Relaxed structures: Pnma GeS(001) on Pm-3m BaSnO3(110)

2 cells of GeS(001) on 3 of BaSnO3(110), with [010] along [1-11]; the film is strained by −0.9% and −4.0% in the plane and +1.9% along its normal. The learned potential PET-MAD placed the film on the substrate, for up to three pairs of terminations. DFT then relaxed up to 6 Å on each side of the interface, with the rest of the substrate held and the rest of the film rigid, and the same atoms of each slab alone.

The strained slab of Pnma GeS(001) alone (40 Ge and 40 S atoms), relaxed in r2SCAN+rVV10:
80
Lattice="4.1233 5.8312 0 -8.2465 5.8312 0 0 0 36" pbc="T T F"
Ge -6.278 6.858 6.597
Ge -4.218 9.774 6.597
S -4.589 5.662 7.872
S -8.096 5.957 7.888
S -2.528 8.579 7.872
S -6.035 8.872 7.889
Ge -1.855 1.541 8.438
Ge 0.207 4.457 8.438
Ge -5.958 4.444 9.462
Ge -3.897 7.36 9.461
S -0.542 2.799 10.01
S 1.519 5.716 10.01
S -4.045 3.088 10.117
S -1.983 6.004 10.116
Ge -6.838 7.251 10.713
Ge -4.776 10.167 10.713
Ge -2.75 4.36 11.715
Ge -0.689 7.274 11.716
S 0.078 0.174 12.296
S 2.139 3.089 12.296
S -4.659 5.707 12.427
S -2.598 8.623 12.427
Ge -1.836 1.521 12.99
Ge 0.226 4.436 12.99
Ge -5.955 4.434 14.026
Ge -3.894 7.35 14.026
S -0.532 2.791 14.58
S 1.53 5.706 14.58
S -4.032 3.087 14.687
S -1.97 6.003 14.687
Ge -6.857 7.272 15.233
Ge -4.796 10.188 15.233
Ge -2.733 4.356 16.273
Ge -0.671 7.271 16.273
S 0.088 0.173 16.824
S 2.15 3.089 16.824
S -4.655 5.705 16.927
S -2.593 8.621 16.927
Ge -1.836 1.521 17.485
Ge 0.226 4.436 17.485
Ge -5.955 4.434 18.52
Ge -3.894 7.35 18.52
S -0.532 2.791 19.074
S 1.53 5.706 19.074
S -4.032 3.087 19.181
S -1.97 6.003 19.181
Ge -6.857 7.272 19.727
Ge -4.796 10.188 19.727
Ge -2.733 4.356 20.767
Ge -0.671 7.271 20.767
S 0.088 0.173 21.318
S 2.15 3.089 21.318
S -4.655 5.705 21.422
S -2.593 8.621 21.422
Ge -1.836 1.521 21.979
Ge 0.226 4.436 21.979
Ge -5.955 4.434 23.014
Ge -3.894 7.35 23.014
S -0.532 2.791 23.568
S 1.53 5.706 23.568
S -4.046 3.088 23.732
S -1.985 6.004 23.732
Ge -6.873 7.281 24.293
Ge -4.812 10.197 24.293
Ge -2.719 4.337 25.316
Ge -0.657 7.253 25.316
S 0.07 0.185 25.879
S 2.132 3.101 25.879
S -4.641 5.697 26.045
S -2.579 8.613 26.045
Ge -1.851 1.54 26.541
Ge 0.21 4.456 26.541
Ge -5.97 4.452 27.613
Ge -3.909 7.367 27.613
S -0.478 2.757 28.115
S 1.583 5.672 28.115
S -3.986 3.047 28.191
S -1.925 5.962 28.191
Ge -2.138 3.929 29.456
Ge -0.076 6.845 29.456
